Relaxed structures from a DFT study of these cases:
- an O vacancy near the interface of amorphous HfO2 on amorphous In3GaZn2O8
- an O vacancy with added H near the interface of amorphous HfO2 on amorphous In3GaZn2O8

They can include metastable forms and reference structures, such as a clean host or a free molecule. Learned potentials proposed many of the starting structures, and made any amorphous part.

A periodic cell (Ga10HHf40In30O159Zn20, charge +3), relaxed in r2SCAN:
260
Lattice="11 0 0 0 11 0 0 0 26.6804" pbc="T T T"
O 4.37 5.749 0.343
In 1.733 9.253 0.259
O 5.04 0.049 0.525
O 3.489 8.278 0.748
Ga 0.861 4.087 0.751
O 10.54 5.409 0.944
In 9.663 1.843 0.954
Zn 5.075 1.911 1.071
O 0.436 7.8 1.164
Zn 6.931 7.431 1.416
O 7.024 5.338 1.453
O 7.415 9.675 1.481
O 8.879 7.367 1.611
In 9.623 9.407 1.806
In 1.923 0.972 1.912
O 0.601 2.619 1.93
O 0.712 10.239 1.918
O 1.972 5.059 2
In 4.884 9.54 1.959
In 3.685 6.533 2.116
Zn 7.231 0.476 2.217
O 3.578 2.202 2.417
Zn 5.893 4.16 2.425
In 8.904 5.302 2.365
Ga 0.773 6.463 2.428
O 9.243 0.419 2.475
O 6.434 2.329 2.502
O 9.174 3.25 2.829
O 5.412 7.642 2.774
O 3.134 10.444 2.959
Zn 3.034 3.826 3.311
O 2.161 7.324 3.381
O 4.618 5.067 3.519
O 5.797 10.774 3.525
O 10.549 5.944 3.699
In 1.552 9.255 3.687
Zn 4.249 0.909 3.816
Zn 7.719 2.527 3.968
In 10.998 3.49 4.019
O 10.3 9.126 3.954
O 7.957 5.674 4.31
O 0.61 1.408 4.351
In 9.938 0.177 4.51
In 5.903 6.599 4.61
In 9.292 7.413 4.718
O 1.89 4.032 4.843
O 8.025 0.805 4.926
O 7.342 8.172 4.873
In 6.664 10.022 5.28
O 3.465 1.436 5.458
O 7.113 3.204 5.731
O 9.858 3.869 5.74
O 1.806 9.247 5.784
Ga 8.134 4.749 5.977
O 4.084 6.996 5.95
In 1.517 1.197 6.227
In 2.67 5.372 6.192
O 6.408 5.635 6.429
O 4.765 9.827 6.353
Ga 3.37 8.603 6.527
O 10.661 0.016 6.568
O 9.812 7.83 6.724
Ga 4.273 0.55 6.855
In 7.674 1.516 6.941
Zn 5.614 3.732 6.972
Zn 0.238 9.125 6.974
O 7.534 10.448 7.13
O 5.589 1.668 7.384
O 1.086 5.677 7.498
O 4.027 4.645 7.58
In 10.694 4.079 7.663
O 8.745 5.287 7.738
O 2.741 0.35 7.848
Zn 5.416 6.605 7.768
O 0.858 2.299 7.929
Ga 8.698 7.132 7.983
O 9.084 2.377 8.178
O 2.99 8.107 8.303
O 7.024 7.783 8.484
In 10.3 0.597 8.568
O 0.573 9.659 8.896
O 6.286 3.724 9.039
Zn 1.683 6.734 8.976
In 6.943 9.876 9.01
Zn 5.606 1.708 9.41
Zn 2.078 1.916 9.377
In 2.754 9.891 9.407
In 8.223 3.757 9.633
O 7.216 0.876 9.701
In 4.354 4.42 9.668
O 9.045 10.063 9.729
O 4.9 10.242 9.701
O 3.921 2.401 9.839
O 10.326 4.368 9.783
O 5.274 6.384 9.769
O 9.261 7.361 9.805
Ga 10.445 8.89 10.191
O 2.726 5.682 10.285
O 10.501 1.163 10.544
O 0.623 7.347 10.645
O 2.305 0.419 10.749
In 7.081 6.998 10.663
Ga 10.17 5.971 10.771
In 8.545 0.653 11.246
O 1.69 2.933 11.239
In 3.946 7.109 11.231
O 8.278 5.447 11.271
O 6.668 9.014 11.265
O 3.247 9.001 11.492
O 8.522 2.788 11.575
In 10.643 2.998 11.608
Ga 4.98 10.114 11.575
Zn 0.778 0.314 11.909
In 3.555 1.889 11.902
H 7.286 9.444 11.944
O 4.139 4.061 12.026
O 10.825 9.551 12.009
In 2.088 4.773 12.101
O 5.382 0.861 12.239
O 10.924 5.108 12.254
O 5.61 6.686 12.501
In 1.372 8.206 12.647
Zn 8.123 4.226 12.884
O 7.976 10.55 12.909
O 2.709 6.568 13.104
O 10.807 1.463 13.213
Ga 5.096 5.041 13.238
O 2.561 0.932 13.533
O 5.111 9.738 13.51
O 10.735 7.374 13.724
O 6.48 4.008 13.775
In 9.508 9.139 13.806
O 1.357 3.954 13.974
Zn 6.015 8.011 13.961
O 7.913 7.859 14.105
Hf 6.265 0.366 14.203
Zn 3.328 10.277 14.334
O 9.315 4.343 14.407
Hf 10.973 5.529 14.404
Hf 1.291 2.14 14.629
O 2.222 8.675 14.585
Zn 9.785 0.795 14.84
O 4.334 5.233 14.926
O 5.175 1.888 15.067
O 10.843 10.125 15.155
Hf 3.15 6.95 15.301
O 7.99 0.406 15.35
Zn 8.254 6.707 15.584
O 4.921 7.907 15.587
O 10.621 2.269 15.776
Hf 5.822 3.848 15.759
O 1.484 5.886 15.813
O 5.632 10.631 16.025
O 2.507 2.441 16.193
O 9.964 5.897 16.21
O 2.807 10.81 16.17
O 7.506 2.767 16.344
O 6.925 5.429 16.341
Hf 9.293 3.778 16.461
Hf 1.225 9.562 16.643
Hf 4.245 1.149 16.813
O 7.603 7.9 17.052
O 2.407 7.865 17.192
Hf 5.765 8.88 17.179
Hf 7.77 0.917 17.324
O 4.678 3.352 17.326
O 10.706 8.193 17.42
O 0.134 4.106 17.584
Hf 0.615 6.36 17.673
O 9.421 10.664 17.663
Hf 2.01 3.302 17.917
O 5.915 1.224 18.241
O 9.237 2.082 18.197
O 8.619 4.632 18.177
Hf 7.055 5.983 18.333
O 5.234 7.349 18.379
Hf 8.974 8.78 18.372
O 4.423 9.899 18.441
O 1.187 10.607 18.391
O 7.157 9.997 18.459
O 3.333 1.833 18.629
O 2.178 5.166 18.701
O 0.882 2.103 19.102
Hf 10.461 0.535 19.214
O 5.966 4.776 19.328
Hf 5.224 2.956 19.422
Hf 3.586 8.146 19.395
Hf 10.038 3.67 19.455
O 10.662 5.846 19.503
O 8.295 7.153 19.494
O 1.485 7.696 19.713
O 9.971 9.462 20.006
Hf 5.868 10.679 20.007
Hf 2.47 0.655 20.074
O 6.825 2.381 20.453
O 4.492 1.021 20.686
O 9.806 1.935 20.686
O 8.694 4.491 20.725
Hf 1.524 5.768 20.654
O 3.612 6.553 20.651
O 2.683 9.701 20.716
O 5.031 9.013 20.849
O 0.608 0.164 20.978
O 0.489 3.97 21.021
O 4.293 3.666 21.127
Hf 9.278 6.34 21.157
Hf 0.681 9.053 21.192
O 7.299 10.611 21.346
O 2.283 1.898 21.695
O 0.103 6.971 21.866
Hf 7.463 3.438 21.963
Hf 0.298 2.12 22.078
O 8.022 7.621 22.088
Hf 4.41 5.477 22.214
O 6.425 5.181 22.383
O 2.258 5.623 22.543
Hf 4.14 2.134 22.641
Hf 3.894 9.12 22.593
Hf 8.204 9.533 22.663
O 1.956 8.555 22.817
O 10.22 9.395 22.798
O 4.212 0.017 23.098
O 8.887 5.396 23.083
O 6.182 2.33 23.232
O 8.884 2.617 23.258
O 4.803 7.365 23.256
O 4.043 4.042 23.621
O 0.601 0.668 23.712
O 0.432 3.243 23.798
Hf 7.277 6.587 23.805
Hf 1.364 6.855 23.841
O 7.286 8.648 24.268
O 8.617 10.926 24.26
O 3.212 1.819 24.541
Hf 9.732 4.21 24.534
Hf 7.522 1.718 24.686
Hf 10.512 10.248 24.692
O 6.141 0.191 24.938
O 10.95 5.9 24.924
O 3.741 9.194 24.855
O 5.77 5.804 25
O 2.822 6.301 25.063
Hf 4.135 0.116 25.254
Hf 1.178 1.905 25.25
O 0.59 8.494 25.252
O 8.055 3.524 25.484
O 8.422 6.28 25.509
Hf 3.88 4.324 25.595
Hf 4.504 7.388 25.597
Hf 7.308 9.896 26.073
O 10.855 0.58 26.194
O 10.619 3.145 26.202
O 9.309 9.157 26.236
O 5.327 3.167 26.339
O 2.196 3.501 26.289
Zn 6.795 4.718 26.317
Hf 10.057 7.113 26.371
O 2.388 0.306 26.5
O 6.049 8.313 26.56
O 7.94 0.981 26.66

A periodic cell (Ga10HHf40In30O159Zn20, charge +3), relaxed in r2SCAN:
260
Lattice="11 0 0 0 11 0 0 0 26.6804" pbc="T T T"
O 4.379 5.745 0.332
In 1.743 9.257 0.266
O 5.072 0.021 0.512
Ga 0.863 4.089 0.749
O 3.496 8.271 0.74
In 9.651 1.845 0.945
O 10.547 5.412 0.934
Zn 5.084 1.885 1.061
O 0.442 7.797 1.16
O 7.021 5.323 1.439
Zn 6.934 7.416 1.412
O 7.427 9.67 1.486
O 8.882 7.361 1.598
In 9.635 9.404 1.8
In 1.915 0.972 1.94
O 0.602 2.623 1.924
O 0.722 10.232 1.92
O 1.972 5.05 2.008
In 4.884 9.524 1.96
In 3.684 6.516 2.104
Zn 7.24 0.435 2.279
In 8.907 5.292 2.338
O 3.584 2.195 2.409
Zn 5.905 4.127 2.409
Ga 0.776 6.461 2.428
O 9.258 0.417 2.469
O 6.429 2.288 2.497
O 9.168 3.234 2.779
O 5.413 7.625 2.771
O 3.144 10.435 2.95
Zn 3.039 3.813 3.328
O 2.171 7.32 3.367
O 4.621 5.044 3.488
O 5.793 10.73 3.551
O 10.551 5.924 3.692
In 1.567 9.248 3.693
Zn 4.264 0.902 3.805
Zn 7.751 2.487 3.932
O 10.305 9.109 3.932
In 0.001 3.466 3.989
O 0.651 1.374 4.308
O 7.95 5.656 4.26
In 9.969 0.158 4.505
In 5.882 6.555 4.592
In 9.297 7.396 4.706
O 8.026 0.726 4.889
O 1.884 3.988 4.861
O 7.329 8.114 4.914
In 6.651 9.962 5.313
O 3.471 1.442 5.438
O 7.091 3.151 5.663
O 9.841 3.74 5.694
O 1.825 9.191 5.779
Ga 8.126 4.698 5.89
O 4.071 6.936 6.015
In 1.511 1.311 6.224
In 2.634 5.309 6.259
O 6.358 5.533 6.367
O 4.745 9.797 6.364
O 10.695 0.05 6.558
Ga 3.366 8.555 6.559
O 9.834 7.915 6.672
Ga 4.247 0.529 6.827
In 7.657 1.484 6.858
Zn 5.606 3.685 6.963
Zn 0.273 9.16 6.958
O 7.509 10.44 7.172
O 5.586 1.622 7.387
O 8.809 5.356 7.511
O 3.961 4.478 7.582
O 1.042 5.64 7.556
In 10.576 4.087 7.69
Zn 5.5 6.576 7.726
O 2.711 0.382 7.826
Ga 8.717 7.146 7.884
O 0.827 2.349 7.955
O 9.096 2.31 8.076
O 7.033 7.771 8.363
O 2.958 8.132 8.351
In 10.306 0.577 8.573
O 0.54 9.675 8.902
O 6.319 3.808 8.969
Zn 1.66 6.725 9.005
In 6.941 9.848 9.049
Zn 5.458 1.452 9.384
Zn 2.053 1.991 9.393
In 2.742 9.941 9.406
In 8.091 3.223 9.698
In 4.396 4.393 9.652
O 5.312 6.353 9.72
O 9.246 7.313 9.71
O 4.889 10.479 9.664
O 7.275 1.064 9.765
O 10.007 4.342 9.849
O 9.014 10.051 9.753
O 3.911 2.4 9.867
Ga 10.413 8.849 10.162
O 2.761 5.682 10.281
O 10.379 1.197 10.555
In 7.108 7.039 10.577
O 2.246 0.447 10.739
O 0.572 7.325 10.654
Ga 10.064 5.968 10.841
O 6.559 8.987 11.052
O 1.636 2.936 11.225
In 3.994 7.132 11.157
In 8.502 0.523 11.342
O 3.286 9.017 11.439
Ga 5.1 10.078 11.555
O 8.464 2.788 11.743
In 10.591 3.011 11.657
O 8.376 5.951 11.808
Zn 0.724 0.338 11.872
In 3.561 1.858 11.906
O 4.133 4.018 12.046
O 10.824 9.548 11.98
In 2.103 4.76 12.083
O 5.426 0.85 12.258
O 10.962 5.096 12.252
O 5.557 6.659 12.506
In 1.393 8.193 12.601
Zn 8.107 4.306 12.944
O 2.689 6.558 13.105
O 8.102 10.633 13.137
O 10.812 1.444 13.229
H 8.127 7.055 13.236
Ga 5.049 5.028 13.26
O 2.6 0.943 13.55
O 5.146 9.729 13.501
O 10.725 7.386 13.717
O 6.471 4.07 13.839
In 9.583 9.169 13.773
Zn 5.923 7.984 13.905
O 1.361 3.93 13.982
O 7.931 7.671 13.995
Hf 6.263 0.379 14.235
Zn 3.349 10.271 14.329
O 9.35 4.353 14.442
Hf 0.01 5.527 14.395
O 2.222 8.689 14.545
Hf 1.29 2.114 14.638
Zn 9.708 0.805 14.844
O 4.296 5.231 14.95
O 5.199 1.919 15.115
O 10.806 10.14 15.192
Hf 3.141 6.964 15.286
O 7.924 0.448 15.485
O 4.938 7.891 15.583
Zn 8.28 6.668 15.701
O 10.614 2.245 15.785
Hf 5.804 3.883 15.807
O 1.497 5.892 15.815
O 5.511 10.603 15.98
O 2.506 2.45 16.203
O 10.002 5.917 16.212
O 2.761 10.835 16.154
O 7.509 2.844 16.408
O 6.853 5.505 16.392
Hf 9.341 3.78 16.481
Hf 1.213 9.586 16.662
Hf 4.214 1.152 16.807
O 7.647 8.016 16.956
O 2.398 7.888 17.174
Hf 5.769 8.907 17.166
Hf 7.779 0.998 17.407
O 4.624 3.414 17.37
O 10.705 8.215 17.439
O 0.173 4.128 17.59
Hf 0.639 6.389 17.679
O 9.423 10.719 17.717
Hf 2.056 3.333 17.926
O 5.887 1.24 18.223
O 9.283 2.147 18.214
O 8.645 4.688 18.167
Hf 7.04 5.991 18.38
O 5.27 7.376 18.386
Hf 8.98 8.825 18.379
O 4.419 9.911 18.441
O 1.195 10.626 18.411
O 7.145 10.025 18.461
O 3.337 1.828 18.634
O 2.198 5.204 18.709
O 0.911 2.137 19.12
Hf 10.486 0.577 19.237
Hf 5.215 2.953 19.433
O 5.992 4.77 19.378
Hf 3.604 8.168 19.41
Hf 10.07 3.716 19.465
O 10.679 5.878 19.506
O 8.293 7.195 19.481
O 1.508 7.721 19.716
O 9.985 9.477 20.021
Hf 5.87 10.689 20.015
Hf 2.478 0.674 20.091
O 6.848 2.363 20.417
O 4.503 1.043 20.692
O 9.818 1.975 20.698
O 8.696 4.527 20.713
Hf 1.544 5.795 20.661
O 3.638 6.57 20.657
O 2.695 9.72 20.728
O 5.04 9.025 20.854
O 0.617 0.187 20.997
O 0.504 4.003 21.034
O 4.301 3.675 21.132
Hf 9.291 6.371 21.157
Hf 0.69 9.072 21.199
O 7.304 10.622 21.347
O 2.293 1.92 21.708
Hf 7.479 3.432 21.933
O 0.119 6.992 21.866
Hf 0.309 2.147 22.094
O 8.018 7.635 22.079
Hf 4.431 5.488 22.221
O 6.446 5.176 22.384
O 2.279 5.643 22.545
Hf 3.902 9.129 22.605
Hf 4.148 2.147 22.653
Hf 8.213 9.543 22.665
O 1.967 8.569 22.824
O 10.229 9.399 22.803
O 4.208 0.029 23.099
O 8.918 5.426 23.074
O 6.197 2.334 23.206
O 8.896 2.639 23.244
O 4.822 7.372 23.255
O 4.057 4.051 23.622
O 0.605 0.684 23.719
O 0.445 3.262 23.808
Hf 7.293 6.592 23.803
Hf 1.375 6.867 23.847
O 8.631 10.941 24.245
O 7.302 8.655 24.27
Hf 9.737 4.227 24.534
O 3.223 1.833 24.552
Hf 7.532 1.721 24.671
Hf 10.519 10.256 24.697
O 6.146 0.2 24.921
O 10.964 5.909 24.926
O 3.759 9.197 24.85
O 5.784 5.808 24.993
O 2.832 6.308 25.062
Hf 4.142 0.12 25.255
Hf 1.184 1.909 25.262
O 0.6 8.504 25.254
O 8.06 3.525 25.473
O 8.438 6.269 25.502
Hf 3.884 4.319 25.597
Hf 4.517 7.387 25.594
Hf 7.304 9.91 26.081
O 10.866 0.58 26.202
O 10.618 3.146 26.199
O 9.31 9.164 26.231
O 5.328 3.159 26.34
O 2.196 3.51 26.288
Zn 6.795 4.71 26.306
Hf 10.064 7.122 26.367
O 2.403 0.312 26.507
O 7.948 0.979 26.635
O 6.06 8.309 26.562

A periodic cell (Ga10HHf40In30O159Zn20, charge +3), relaxed in r2SCAN:
260
Lattice="11 0 0 0 11 0 0 0 26.6804" pbc="T T T"
O 4.368 5.731 0.336
In 1.736 9.249 0.258
O 5.055 0.021 0.53
Ga 0.86 4.081 0.735
O 3.485 8.26 0.751
In 9.652 1.833 0.943
O 10.54 5.399 0.939
Zn 5.067 1.887 1.059
O 0.435 7.789 1.163
Zn 6.932 7.415 1.413
O 7.006 5.312 1.458
O 7.424 9.649 1.48
O 8.877 7.345 1.625
In 9.627 9.393 1.803
In 1.904 0.962 1.948
O 0.586 2.621 1.915
O 0.718 10.22 1.927
O 1.964 5.033 2.016
In 4.878 9.513 1.965
In 3.682 6.506 2.106
Zn 7.229 0.441 2.217
In 8.893 5.275 2.348
O 3.57 2.187 2.408
Zn 5.894 4.118 2.431
Ga 0.77 6.451 2.42
O 9.242 0.409 2.475
O 6.391 2.275 2.55
O 9.14 3.217 2.814
O 5.408 7.611 2.778
O 3.145 10.431 2.97
Zn 3.025 3.802 3.32
O 2.166 7.298 3.381
O 4.605 5.038 3.519
O 5.819 10.712 3.548
O 10.552 5.905 3.686
In 1.565 9.233 3.694
Zn 4.308 0.905 3.782
O 10.299 9.11 3.947
Zn 7.72 2.45 3.988
In 10.987 3.489 3.966
O 0.65 1.39 4.263
O 7.952 5.641 4.295
In 9.968 0.169 4.495
In 5.899 6.551 4.595
In 9.293 7.387 4.695
O 1.887 3.922 4.888
O 7.329 8.111 4.922
O 8.046 0.732 4.968
In 6.68 9.976 5.316
O 3.545 1.424 5.436
O 9.873 3.858 5.698
O 7.144 3.113 5.754
O 1.799 9.192 5.784
Ga 8.117 4.689 5.944
In 1.58 1.373 6.131
O 4.096 6.952 6.061
In 2.691 5.305 6.209
O 6.352 5.51 6.381
O 4.773 9.771 6.429
O 10.734 0.119 6.536
Ga 3.341 8.57 6.567
O 9.849 7.851 6.673
Ga 4.252 0.504 6.867
Zn 5.595 3.62 6.945
In 7.703 1.428 7.01
Zn 0.216 9.203 6.96
O 7.596 10.342 7.177
O 5.612 1.57 7.387
O 1.1 5.726 7.472
In 10.69 4.166 7.611
O 3.936 4.379 7.551
O 8.741 5.301 7.671
Zn 5.509 6.594 7.711
O 2.671 0.386 7.805
O 0.926 2.42 7.889
Ga 8.743 7.149 7.928
O 9.123 2.436 8.128
O 2.878 8.189 8.348
O 7.05 7.738 8.413
In 10.505 0.831 8.503
O 0.348 9.774 8.912
O 6.296 3.68 9.009
Zn 1.677 6.731 8.991
In 6.746 9.813 8.973
Zn 5.616 1.616 9.416
Zn 2.146 2.008 9.351
In 2.705 9.963 9.421
O 7.306 0.816 9.565
In 8.228 3.808 9.58
In 4.364 4.398 9.632
O 10.331 4.383 9.743
O 5.252 6.349 9.676
O 9.351 7.337 9.704
O 4.815 10.473 9.662
O 3.967 2.387 9.874
O 2.743 5.677 10.274
Ga 10.474 8.858 10.271
O 8.796 9.767 10.364
O 10.364 1.11 10.52
In 7.035 6.979 10.625
O 2.217 0.476 10.714
Ga 10.183 5.974 10.749
O 0.658 7.359 10.668
H 8.149 9.309 10.945
O 6.461 8.922 11.031
O 1.672 2.956 11.181
O 8.291 5.495 11.236
In 3.971 7.13 11.18
In 8.395 0.753 11.303
O 3.266 9.024 11.449
O 8.499 2.866 11.532
In 10.632 2.995 11.569
Ga 5.044 10.087 11.552
Zn 0.726 0.338 11.899
In 3.57 1.871 11.911
O 4.121 4.035 12.039
In 2.092 4.773 12.094
O 10.911 9.552 12.059
O 5.444 0.86 12.202
O 10.922 5.109 12.234
O 5.6 6.652 12.467
In 1.428 8.214 12.681
Zn 8.12 4.287 12.87
O 2.739 6.569 13.1
O 8.085 10.808 13.098
O 10.793 1.505 13.18
Ga 5.074 5.032 13.239
O 2.567 0.937 13.526
O 5.125 9.744 13.487
O 10.758 7.383 13.728
O 6.486 4.027 13.768
In 9.531 9.165 13.8
Zn 6.037 8.024 13.89
O 1.346 3.941 13.961
O 7.934 7.891 14.083
Hf 6.285 0.355 14.221
O 9.305 4.381 14.398
Hf 10.983 5.536 14.396
Zn 3.364 10.289 14.355
Hf 1.262 2.125 14.628
O 2.252 8.687 14.607
Zn 9.678 0.81 14.789
O 4.337 5.224 14.937
O 5.202 1.903 15.065
O 10.838 10.172 15.162
Hf 3.177 6.952 15.311
O 7.934 0.355 15.501
Zn 8.266 6.734 15.567
O 4.964 7.885 15.556
O 10.568 2.267 15.739
Hf 5.839 3.855 15.756
O 1.497 5.893 15.806
O 5.51 10.601 15.986
O 2.49 2.464 16.183
O 9.978 5.914 16.206
O 2.761 10.855 16.164
O 6.959 5.433 16.329
O 7.518 2.78 16.367
Hf 9.294 3.802 16.456
Hf 1.219 9.582 16.64
Hf 4.236 1.167 16.791
O 7.616 7.91 17.049
O 2.42 7.875 17.197
Hf 5.772 8.885 17.156
O 4.675 3.362 17.316
Hf 7.788 0.953 17.402
O 10.71 8.204 17.421
O 0.146 4.109 17.571
Hf 0.623 6.369 17.661
O 9.437 10.679 17.716
Hf 2.022 3.314 17.914
O 5.897 1.22 18.23
O 9.276 2.109 18.219
O 8.635 4.647 18.184
Hf 7.067 5.991 18.321
O 5.236 7.349 18.352
Hf 8.981 8.791 18.378
O 4.424 9.887 18.445
O 1.202 10.608 18.409
O 7.154 10.003 18.452
O 3.339 1.837 18.624
O 2.186 5.179 18.696
O 0.898 2.114 19.11
Hf 10.484 0.546 19.236
O 5.977 4.774 19.308
Hf 5.229 2.957 19.408
Hf 3.588 8.141 19.377
Hf 10.059 3.681 19.456
O 10.672 5.851 19.501
O 8.297 7.159 19.496
O 1.491 7.7 19.716
O 9.98 9.448 20.026
Hf 5.862 10.661 20.002
Hf 2.484 0.65 20.067
O 6.842 2.378 20.426
Hf 1.534 5.773 20.649
O 3.623 6.55 20.644
O 4.502 1.016 20.684
O 9.82 1.944 20.703
O 8.711 4.493 20.733
O 2.695 9.696 20.72
O 5.04 8.999 20.85
O 0.625 0.164 20.991
O 0.508 3.975 21.024
O 4.312 3.66 21.121
Hf 9.285 6.346 21.154
Hf 0.69 9.051 21.193
O 7.302 10.606 21.339
O 2.3 1.898 21.692
Hf 7.47 3.429 21.947
O 0.11 6.969 21.87
Hf 0.32 2.126 22.079
O 8.021 7.62 22.088
Hf 4.418 5.471 22.203
O 6.434 5.173 22.377
O 2.271 5.624 22.539
Hf 4.148 2.125 22.637
Hf 3.9 9.111 22.587
Hf 8.207 9.531 22.66
O 1.964 8.549 22.822
O 10.223 9.391 22.805
O 4.212 0.008 23.1
O 8.894 5.404 23.089
O 6.191 2.321 23.222
O 8.88 2.619 23.262
O 4.812 7.357 23.259
O 4.049 4.033 23.611
O 0.608 0.663 23.72
O 0.439 3.24 23.802
Hf 7.278 6.582 23.801
Hf 1.366 6.848 23.835
O 7.288 8.645 24.268
O 8.617 10.924 24.263
O 3.219 1.816 24.545
Hf 9.733 4.201 24.529
Hf 7.519 1.714 24.684
Hf 10.513 10.241 24.693
O 6.138 0.187 24.938
O 10.949 5.895 24.924
O 3.742 9.183 24.859
O 5.77 5.789 24.996
O 2.822 6.29 25.061
Hf 4.135 0.105 25.254
Hf 1.183 1.893 25.258
O 0.592 8.488 25.254
O 8.061 3.512 25.495
O 8.416 6.275 25.518
Hf 3.886 4.308 25.584
Hf 4.503 7.374 25.59
Hf 7.302 9.885 26.071
O 10.857 0.568 26.202
O 10.619 3.134 26.195
O 9.308 9.146 26.237
O 5.332 3.149 26.34
O 2.197 3.499 26.283
Zn 6.796 4.711 26.313
Hf 10.056 7.105 26.365
O 2.394 0.303 26.512
O 6.047 8.296 26.562
O 7.93 0.969 26.665
